Relaxed structures: Pmmn Cu3Al(001) on Pm-3m YPt3(100)

4 cells of Cu3Al(001) on 5 of YPt3(100), with [100] along [010]; the film is strained by +0.3% and −2.1% in the plane and +0.8% along its normal. The learned potential PET-MAD placed the film on the substrate, for up to three pairs of terminations. DFT then relaxed up to 6 Å on each side of the interface, with the rest of the substrate held and the rest of the film rigid, and the same atoms of each slab alone.

The interface (24 Al, 72 Cu, 45 Pt and 15 Y atoms), relaxed in r2SCAN+rVV10:
156
Lattice="4.0882 0 0 0 20.4411 0 0 0 38.4" pbc="T T F"
Y 4.087 0.001 7.143
Y 4.087 4.089 7.143
Y 4.087 8.177 7.143
Y 4.087 12.265 7.143
Y 4.087 16.354 7.143
Pt 2.041 2.045 7.45
Pt 2.041 6.133 7.45
Pt 2.041 10.222 7.45
Pt 2.041 14.31 7.45
Pt 2.041 18.398 7.45
Pt 2.043 0.003 9.334
Pt 0 2.045 9.335
Pt 2.043 4.091 9.334
Pt 0 6.134 9.335
Pt 2.043 8.179 9.334
Pt 0 10.222 9.335
Pt 2.043 12.267 9.334
Pt 0 14.31 9.335
Pt 2.043 16.355 9.334
Pt 0 18.398 9.335
Y 0 0 11.395
Pt 2.045 2.046 11.418
Y 0 4.088 11.395
Pt 2.045 6.135 11.418
Y 0 8.177 11.395
Pt 2.045 10.223 11.418
Y 0 12.265 11.395
Pt 2.045 14.311 11.418
Y 0 16.353 11.395
Pt 2.045 18.399 11.418
Pt 2.044 0.007 13.436
Pt 0 2.047 13.448
Pt 0 10.22 13.449
Pt 2.044 12.261 13.439
Pt 0 14.312 13.422
Pt 2.044 16.352 13.415
Pt 0 18.394 13.42
Pt 2.044 4.087 13.459
Pt 0 6.132 13.458
Pt 2.044 8.179 13.458
Pt 2.044 14.339 15.424
Pt 2.044 18.368 15.411
Pt 2.044 2.021 15.49
Y 0 4.063 15.524
Pt 2.044 6.133 15.473
Y 0 8.198 15.524
Pt 2.044 10.242 15.485
Y 0 12.285 15.476
Y 0 16.35 15.469
Y 0 20.425 15.472
Pt 2.044 12.39 17.404
Pt 2.044 16.362 17.397
Pt 2.044 20.303 17.399
Pt 2.045 4.053 17.461
Pt 2.045 8.211 17.468
Pt 0 18.352 17.628
Pt 0 1.945 17.726
Pt 0 6.131 17.656
Pt 0 10.309 17.709
Pt 0 14.358 17.651
Al 2.045 6.111 19.064
Al 2.045 1.304 19.243
Al 2.045 10.876 19.205
Cu 2.046 13.899 19.341
Cu 2.045 18.728 19.309
Al 2.047 16.309 19.72
Cu 2.045 3.609 19.809
Cu 2.045 8.579 19.833
Cu 0.001 12.44 19.904
Cu 0.001 20.188 19.908
Cu 0.001 4.885 20.183
Cu 0.001 7.303 20.196
Cu 0.002 14.959 20.223
Cu 0.002 17.675 20.208
Cu 0.001 2.271 20.295
Cu 0.001 9.926 20.285
Cu 2.045 12.454 21.461
Cu 2.045 20.173 21.459
Cu 2.046 14.978 21.738
Cu 2.046 17.654 21.727
Cu 2.045 2.233 21.761
Cu 2.045 4.87 21.764
Cu 2.045 7.316 21.778
Cu 2.045 9.963 21.762
Cu 0.001 0.95 22.409
Al 0.001 3.551 22.437
Al 0.001 8.642 22.433
Cu 0.001 11.239 22.409
Al 0.001 13.703 22.408
Cu 0.001 16.318 22.387
Al 0.001 18.925 22.404
Cu 0.001 6.093 22.465
Al 2.045 0.957 23.906
Al 2.045 11.233 23.907
Cu 2.045 13.75 23.929
Al 2.045 16.316 23.915
Cu 2.045 18.881 23.925
Cu 2.045 3.53 23.96
Al 2.045 6.092 23.973
Cu 2.045 8.659 23.961
Cu 0.001 2.259 24.697
Cu 0.001 4.82 24.697
Cu 0.001 7.369 24.697
Cu 0.001 9.93 24.697
Cu 0.001 12.479 24.697
Cu 0.001 15.041 24.697
Cu 0.001 17.59 24.697
Cu 0.001 20.151 24.697
Cu 2.045 2.265 26.157
Cu 2.045 4.814 26.157
Cu 2.045 7.375 26.157
Cu 2.045 9.924 26.157
Cu 2.045 12.485 26.157
Cu 2.045 15.035 26.157
Cu 2.045 17.596 26.157
Cu 2.045 20.145 26.157
Cu 0.001 0.983 26.896
Al 0.001 3.539 26.894
Cu 0.001 6.093 26.896
Al 0.001 8.65 26.894
Cu 0.001 11.203 26.896
Al 0.001 13.76 26.894
Cu 0.001 16.314 26.896
Al 0.001 18.87 26.894
Al 2.045 0.985 28.379
Cu 2.045 3.539 28.403
Al 2.045 6.095 28.379
Cu 2.045 8.649 28.403
Al 2.045 11.205 28.379
Cu 2.045 13.759 28.403
Al 2.045 16.315 28.379
Cu 2.045 18.869 28.403
Cu 0.001 2.261 29.103
Cu 0 4.816 29.103
Cu 0.001 7.371 29.103
Cu 0 9.927 29.103
Cu 0.001 12.481 29.103
Cu 0 15.037 29.103
Cu 0.001 17.591 29.103
Cu 0 20.147 29.103
Cu 2.045 2.252 30.641
Cu 2.045 4.819 30.642
Cu 2.045 7.363 30.641
Cu 2.045 9.93 30.642
Cu 2.045 12.473 30.641
Cu 2.045 15.04 30.642
Cu 2.045 17.583 30.641
Cu 2.045 20.15 30.642
Cu 0.001 0.982 31.268
Al 0 3.537 31.309
Cu 0.001 6.092 31.268
Al 0 8.647 31.309
Cu 0.001 11.202 31.268
Al 0 13.758 31.309
Cu 0.001 16.312 31.268
Al 0 18.868 31.309

The strained slab of Pmmn Cu3Al(001) alone (24 Al and 72 Cu atoms), relaxed in r2SCAN+rVV10:
96
Lattice="4.0882 0 0 0 20.4411 0 0 0 25.6" pbc="T T F"
Al 2.045 0.98 6.871
Cu 2.046 3.535 6.935
Al 2.045 6.091 6.871
Cu 2.046 8.646 6.934
Al 2.045 11.201 6.871
Cu 2.046 13.756 6.935
Al 2.045 16.311 6.871
Cu 2.046 18.866 6.935
Cu 0.001 2.253 7.549
Cu 0.001 4.817 7.549
Cu 0.001 7.363 7.549
Cu 0.001 9.927 7.549
Cu 0.001 12.474 7.549
Cu 0.001 15.038 7.549
Cu 0.001 17.584 7.549
Cu 0.001 20.148 7.549
Cu 2.046 2.258 9.083
Cu 2.046 4.814 9.084
Cu 2.046 7.369 9.083
Cu 2.046 9.925 9.084
Cu 2.046 12.479 9.083
Cu 2.046 15.035 9.084
Cu 2.046 17.589 9.083
Cu 2.046 20.145 9.084
Cu 0.002 0.981 9.797
Al 0.002 3.536 9.816
Cu 0.002 6.091 9.797
Al 0.002 8.646 9.816
Cu 0.002 11.202 9.797
Al 0.002 13.757 9.816
Cu 0.002 16.312 9.797
Al 0.002 18.867 9.816
Al 2.046 0.982 11.309
Cu 2.046 3.537 11.316
Al 2.046 6.092 11.309
Cu 2.046 8.647 11.316
Al 2.046 11.202 11.309
Cu 2.046 13.758 11.316
Al 2.046 16.312 11.309
Cu 2.046 18.868 11.316
Cu 0.002 2.257 12.069
Cu 0.002 4.818 12.069
Cu 0.002 7.367 12.069
Cu 0.002 9.928 12.069
Cu 0.002 12.477 12.069
Cu 0.002 15.038 12.069
Cu 0.002 17.587 12.069
Cu 0.002 20.149 12.069
Cu 2.046 2.263 13.529
Cu 2.046 4.812 13.529
Cu 2.046 7.373 13.529
Cu 2.046 9.922 13.529
Cu 2.046 12.483 13.529
Cu 2.046 15.032 13.529
Cu 2.046 17.593 13.529
Cu 2.046 20.143 13.529
Cu 0.002 0.981 14.268
Al 0.002 3.537 14.266
Cu 0.002 6.091 14.268
Al 0.002 8.647 14.266
Cu 0.002 11.201 14.268
Al 0.002 13.758 14.266
Cu 0.002 16.311 14.268
Al 0.002 18.868 14.266
Al 2.046 0.982 15.751
Cu 2.046 3.536 15.775
Al 2.046 6.093 15.751
Cu 2.046 8.647 15.775
Al 2.046 11.203 15.751
Cu 2.046 13.757 15.775
Al 2.046 16.313 15.751
Cu 2.046 18.867 15.775
Cu 0.002 2.258 16.476
Cu 0.001 4.814 16.475
Cu 0.002 7.369 16.476
Cu 0.001 9.924 16.475
Cu 0.002 12.479 16.476
Cu 0.001 15.034 16.475
Cu 0.002 17.589 16.476
Cu 0.001 20.145 16.475
Cu 2.046 2.25 18.013
Cu 2.046 4.817 18.014
Cu 2.046 7.36 18.013
Cu 2.046 9.928 18.014
Cu 2.046 12.471 18.013
Cu 2.046 15.038 18.014
Cu 2.046 17.581 18.013
Cu 2.046 20.148 18.014
Cu 0.002 0.979 18.64
Cu 0.002 6.089 18.64
Cu 0.002 11.2 18.64
Cu 0.002 16.31 18.64
Al 0.001 3.535 18.681
Al 0.001 8.645 18.681
Al 0.001 13.755 18.681
Al 0.001 18.865 18.681

The interface (24 Al, 72 Cu, 45 Pt and 15 Y atoms), relaxed in r2SCAN+rVV10:
156
Lattice="4.0882 0 0 0 20.4411 0 0 0 38.4" pbc="T T F"
Y 4.087 0.001 7.177
Y 4.087 4.089 7.177
Y 4.087 8.177 7.177
Y 4.087 12.265 7.177
Y 4.087 16.354 7.177
Pt 2.041 2.045 7.484
Pt 2.041 6.133 7.484
Pt 2.041 10.222 7.484
Pt 2.041 14.31 7.484
Pt 2.041 18.398 7.484
Pt 2.043 0.003 9.367
Pt 0 2.045 9.369
Pt 2.043 4.091 9.367
Pt 0 6.134 9.369
Pt 2.043 8.179 9.367
Pt 0 10.222 9.369
Pt 2.043 12.267 9.367
Pt 0 14.31 9.369
Pt 2.043 16.355 9.367
Pt 0 18.398 9.369
Y 0 0 11.428
Y 0 4.088 11.428
Y 0 8.177 11.428
Y 0 12.265 11.428
Y 0 16.353 11.428
Pt 2.045 2.046 11.452
Pt 2.045 6.135 11.452
Pt 2.045 10.223 11.452
Pt 2.045 14.311 11.452
Pt 2.045 18.399 11.452
Pt 2.044 -0.002 13.469
Pt 0 2.057 13.461
Pt 2.044 4.104 13.482
Pt 0 6.133 13.477
Pt 2.044 8.163 13.482
Pt 0 10.208 13.461
Pt 2.044 12.267 13.469
Pt 0 14.305 13.475
Pt 2.044 16.354 13.485
Pt 0 18.402 13.476
Y 0 0.018 15.507
Pt 2.044 2.047 15.454
Y 0 4.114 15.526
Y 0 8.152 15.525
Pt 2.044 10.218 15.456
Y 0 12.245 15.506
Pt 2.044 14.29 15.515
Y 0 16.354 15.489
Pt 2.044 18.415 15.52
Pt 2.044 6.132 15.557
Pt 2.044 0.059 17.439
Pt 2.044 4.019 17.412
Pt 2.044 8.244 17.413
Pt 2.044 12.209 17.439
Pt 2.044 16.351 17.423
Pt 4.087 2.049 17.672
Pt 4.088 10.215 17.675
Pt 0 14.245 17.705
Pt 0 18.456 17.718
Pt 4.088 6.134 17.877
Al 4.088 16.341 19.096
Cu 2.043 2.232 19.303
Cu 2.043 10.008 19.306
Cu 2.043 14.914 19.447
Cu 2.043 17.751 19.465
Cu 2.042 4.92 19.602
Cu 2.042 7.3 19.587
Cu 2.043 12.563 19.793
Cu 2.043 20.1 19.786
Al 4.087 0.997 20.026
Cu 4.087 3.532 20.05
Cu 4.087 8.691 20.033
Al 4.087 11.227 20.045
Al 4.087 6.114 20.331
Cu 4.087 13.899 20.303
Cu 4.087 18.775 20.311
Cu 2.043 16.331 21.549
Al 2.043 3.542 21.642
Al 2.043 8.682 21.632
Cu 2.043 1.04 21.717
Cu 2.043 11.185 21.725
Cu 2.043 6.114 21.805
Al 2.043 13.833 21.826
Al 2.043 18.836 21.829
Cu 4.087 2.29 22.42
Cu 4.087 9.932 22.419
Cu 4.087 12.482 22.427
Cu 4.087 20.187 22.428
Cu 4.087 4.797 22.469
Cu 4.087 7.429 22.47
Cu 4.087 15.099 22.486
Cu 4.087 17.567 22.486
Cu 2.043 2.283 23.92
Cu 2.043 4.826 23.947
Cu 2.043 7.4 23.946
Cu 2.043 9.941 23.92
Cu 2.043 12.49 23.947
Cu 2.043 20.177 23.947
Cu 2.043 15.084 23.953
Cu 2.043 17.582 23.954
Al 4.087 1.002 24.714
Cu 4.087 3.558 24.701
Al 4.087 6.112 24.714
Cu 4.087 8.668 24.701
Al 4.087 11.223 24.714
Cu 4.087 13.778 24.701
Al 4.087 16.333 24.714
Cu 4.087 18.888 24.701
Cu 2.043 1.002 26.19
Al 2.043 3.558 26.177
Cu 2.043 6.113 26.19
Al 2.043 8.668 26.177
Cu 2.043 11.223 26.19
Al 2.043 13.778 26.177
Cu 2.043 16.333 26.19
Al 2.043 18.888 26.177
Cu 4.087 2.283 26.924
Cu 4.087 4.831 26.925
Cu 4.087 7.393 26.924
Cu 4.087 9.941 26.925
Cu 4.087 12.503 26.924
Cu 4.087 15.052 26.925
Cu 4.087 17.613 26.924
Cu 4.087 20.162 26.925
Cu 2.043 2.288 28.41
Cu 2.042 4.826 28.41
Cu 2.043 7.398 28.41
Cu 2.042 9.937 28.41
Cu 2.043 12.508 28.41
Cu 2.042 15.047 28.41
Cu 2.043 17.618 28.41
Cu 2.042 20.157 28.41
Al 4.086 1.002 29.125
Cu 4.086 3.556 29.112
Al 4.086 6.112 29.125
Cu 4.086 8.666 29.112
Al 4.086 11.222 29.125
Cu 4.086 13.776 29.112
Al 4.086 16.333 29.125
Cu 4.086 18.887 29.112
Cu 2.041 1 30.666
Al 2.039 3.556 30.745
Cu 2.041 6.11 30.666
Al 2.039 8.667 30.745
Cu 2.041 11.22 30.666
Al 2.039 13.777 30.745
Cu 2.041 16.33 30.666
Al 2.039 18.887 30.745
Cu 4.083 2.267 31.291
Cu 4.083 4.843 31.292
Cu 4.083 7.378 31.291
Cu 4.083 9.954 31.292
Cu 4.083 12.488 31.291
Cu 4.083 15.064 31.292
Cu 4.083 17.598 31.291
Cu 4.083 20.174 31.292

The strained slab of Pmmn Cu3Al(001) alone (24 Al and 72 Cu atoms), relaxed in r2SCAN+rVV10:
96
Lattice="4.0882 0 0 0 20.4411 0 0 0 25.6" pbc="T T F"
Cu 2.044 2.292 6.914
Cu 2.044 4.818 6.914
Cu 2.044 7.402 6.914
Cu 2.044 9.928 6.914
Cu 2.044 12.512 6.914
Cu 2.044 15.038 6.914
Cu 2.044 17.623 6.914
Cu 2.044 20.149 6.914
Al 0 1 7.48
Cu 0 3.555 7.537
Al 0 6.11 7.48
Cu 0 8.665 7.537
Al 0 11.22 7.48
Cu 0 13.775 7.537
Al 0 16.33 7.48
Cu 0 18.886 7.537
Cu 2.045 1 9.102
Al 2.045 3.555 9.069
Cu 2.045 6.11 9.102
Al 2.045 8.665 9.069
Cu 2.045 11.221 9.102
Al 2.045 13.776 9.069
Cu 2.045 16.331 9.102
Al 2.045 18.886 9.069
Cu 0.001 2.276 9.814
Cu 0.001 4.834 9.814
Cu 0.001 7.386 9.814
Cu 0.001 9.945 9.814
Cu 0.001 12.497 9.814
Cu 0.001 15.055 9.814
Cu 0.001 17.607 9.814
Cu 0.001 20.165 9.814
Cu 2.046 2.275 11.298
Cu 2.046 4.836 11.298
Cu 2.046 7.385 11.298
Cu 2.046 9.947 11.298
Cu 2.046 12.495 11.298
Cu 2.046 15.057 11.298
Cu 2.046 17.606 11.298
Cu 2.046 20.167 11.298
Al 0.002 1 12.067
Cu 0.002 3.556 12.054
Al 0.002 6.111 12.067
Cu 0.002 8.666 12.054
Al 0.002 11.221 12.067
Cu 0.002 13.776 12.054
Al 0.002 16.331 12.067
Cu 0.002 18.887 12.054
Cu 2.046 1.001 13.544
Al 2.046 3.556 13.53
Cu 2.046 6.111 13.544
Al 2.046 8.666 13.53
Cu 2.046 11.221 13.544
Al 2.046 13.776 13.53
Cu 2.046 16.331 13.544
Al 2.046 18.887 13.53
Cu 0.002 2.281 14.277
Cu 0.002 4.829 14.278
Cu 0.002 7.391 14.277
Cu 0.002 9.94 14.278
Cu 0.002 12.502 14.277
Cu 0.002 15.05 14.278
Cu 0.002 17.612 14.277
Cu 0.002 20.16 14.278
Cu 2.046 2.286 15.764
Cu 2.045 4.824 15.763
Cu 2.046 7.396 15.764
Cu 2.045 9.935 15.763
Cu 2.046 12.506 15.764
Cu 2.045 15.045 15.763
Cu 2.046 17.617 15.764
Cu 2.045 20.155 15.763
Al 0.001 1 16.479
Cu 0.001 3.554 16.465
Al 0.001 6.11 16.479
Cu 0.001 8.664 16.465
Al 0.001 11.221 16.479
Cu 0.001 13.775 16.465
Al 0.001 16.331 16.479
Cu 0.001 18.885 16.465
Cu 2.044 0.998 18.019
Cu 2.044 6.108 18.019
Cu 2.044 11.219 18.019
Cu 2.044 16.329 18.019
Al 2.042 3.555 18.099
Al 2.042 8.665 18.099
Al 2.042 13.775 18.099
Al 2.042 18.885 18.099
Cu 4.086 2.266 18.645
Cu 4.086 4.842 18.646
Cu 4.086 7.376 18.645
Cu 4.086 9.952 18.646
Cu 4.086 12.486 18.645
Cu 4.086 15.062 18.646
Cu 4.086 17.596 18.645
Cu 4.086 20.173 18.646

The interface (24 Al, 72 Cu, 45 Pt and 15 Y atoms), relaxed in r2SCAN+rVV10:
156
Lattice="4.0882 0 0 0 20.4411 0 0 0 38.4" pbc="T T F"
Pt 2.044 -0.001 7.13
Pt 4.086 2.045 7.129
Pt 2.044 4.087 7.13
Pt 4.086 6.133 7.129
Pt 2.044 8.175 7.13
Pt 4.086 10.221 7.129
Pt 2.044 12.263 7.13
Pt 4.086 14.309 7.129
Pt 2.044 16.351 7.13
Pt 4.086 18.398 7.129
Y 0.001 0 9.081
Pt 2.043 2.044 9.102
Y 0.001 4.088 9.081
Pt 2.043 6.133 9.102
Y 0.001 8.177 9.081
Pt 2.043 10.221 9.102
Y 0.001 12.265 9.081
Pt 2.043 14.309 9.102
Y 0.001 16.353 9.081
Pt 2.043 18.397 9.102
Pt 4.088 2.044 11.132
Pt 2.043 4.086 11.132
Pt 4.088 6.132 11.132
Pt 2.043 8.174 11.132
Pt 4.088 10.22 11.132
Pt 2.043 12.262 11.132
Pt 4.088 14.309 11.132
Pt 2.043 16.35 11.132
Pt 4.088 18.397 11.132
Pt 2.043 20.439 11.132
Y 0 12.239 13.136
Pt 2.044 14.307 13.114
Y 0 16.376 13.136
Pt 2.044 2.033 13.157
Y 0 4.087 13.154
Pt 2.044 6.139 13.156
Y 0 8.181 13.174
Pt 2.044 10.204 13.166
Pt 2.044 18.41 13.166
Y 0 20.434 13.175
Pt 0 14.307 15.104
Pt 0 2.017 15.212
Pt 2.044 4.086 15.174
Pt 0 6.157 15.209
Pt 2.044 12.249 15.158
Pt 2.044 16.366 15.155
Pt 2.045 8.207 15.271
Pt 0 10.216 15.253
Pt 0 18.399 15.252
Pt 2.045 20.408 15.273
Pt 2.045 14.309 17.042
Pt 2.045 2.067 17.123
Pt 2.045 6.107 17.117
Y 0.001 12.348 17.215
Y 0.001 16.266 17.211
Y 0.001 4.088 17.267
Pt 2.045 10.325 17.265
Pt 2.045 18.286 17.266
Y 0.001 8.211 17.356
Y 0.001 20.402 17.357
Cu 2.046 4.078 19.332
Al 2.047 11.717 19.426
Al 2.047 16.879 19.423
Al 2.047 1.541 19.459
Al 2.047 6.616 19.456
Cu 2.047 9.125 19.51
Cu 2.047 14.297 19.487
Cu 2.047 19.475 19.512
Cu 0.003 10.434 20.115
Cu 0.003 18.163 20.109
Cu 0.003 2.836 20.225
Cu 0.003 5.322 20.227
Cu 0.003 12.994 20.23
Cu 0.003 15.603 20.227
Cu 0.003 0.285 20.31
Cu 0.003 7.873 20.309
Cu 2.048 0.26 21.715
Cu 2.048 2.821 21.669
Cu 2.048 5.335 21.668
Cu 2.048 7.896 21.713
Cu 2.048 10.457 21.682
Cu 2.048 13.022 21.685
Cu 2.048 15.575 21.683
Cu 2.048 18.14 21.68
Cu 0.004 11.725 22.437
Cu 0.004 16.872 22.436
Cu 0.004 1.546 22.472
Al 0.004 4.079 22.491
Cu 0.004 6.611 22.472
Al 0.004 9.197 22.467
Al 0.004 14.299 22.464
Al 0.004 19.399 22.466
Al 2.048 1.533 23.94
Al 2.048 6.623 23.939
Al 2.048 11.746 23.932
Al 2.048 16.851 23.931
Cu 2.048 4.078 23.96
Cu 2.048 9.189 23.96
Cu 2.048 14.298 23.962
Cu 2.048 19.408 23.96
Cu 0.004 0.248 24.723
Cu 0.004 2.797 24.723
Cu 0.004 5.359 24.723
Cu 0.004 7.908 24.723
Cu 0.004 10.469 24.723
Cu 0.004 13.018 24.723
Cu 0.004 15.579 24.723
Cu 0.004 18.128 24.723
Cu 2.048 0.242 26.183
Cu 2.048 2.803 26.183
Cu 2.048 5.353 26.183
Cu 2.048 7.913 26.183
Cu 2.048 10.463 26.183
Cu 2.048 13.024 26.183
Cu 2.048 15.573 26.183
Cu 2.048 18.134 26.183
Cu 0.004 1.521 26.922
Al 0.004 4.078 26.92
Cu 0.004 6.631 26.922
Al 0.004 9.188 26.92
Cu 0.004 11.742 26.922
Al 0.004 14.298 26.92
Cu 0.004 16.852 26.922
Al 0.004 19.409 26.92
Al 2.047 1.523 28.405
Cu 2.048 4.077 28.429
Al 2.047 6.633 28.405
Cu 2.048 9.187 28.429
Al 2.047 11.743 28.405
Cu 2.048 14.298 28.429
Al 2.047 16.854 28.405
Cu 2.048 19.408 28.429
Cu 0.003 0.244 29.129
Cu 0.004 2.799 29.13
Cu 0.003 5.355 29.129
Cu 0.004 7.909 29.13
Cu 0.003 10.465 29.129
Cu 0.004 13.02 29.13
Cu 0.003 15.575 29.129
Cu 0.004 18.13 29.13
Cu 2.048 0.248 30.668
Cu 2.047 2.791 30.667
Cu 2.048 5.358 30.668
Cu 2.047 7.901 30.667
Cu 2.048 10.468 30.668
Cu 2.047 13.011 30.667
Cu 2.048 15.579 30.668
Cu 2.047 18.122 30.667
Cu 0.004 1.52 31.294
Al 0.002 4.075 31.335
Cu 0.004 6.63 31.294
Al 0.002 9.186 31.335
Cu 0.004 11.74 31.294
Al 0.002 14.296 31.335
Cu 0.004 16.851 31.294
Al 0.002 19.406 31.335
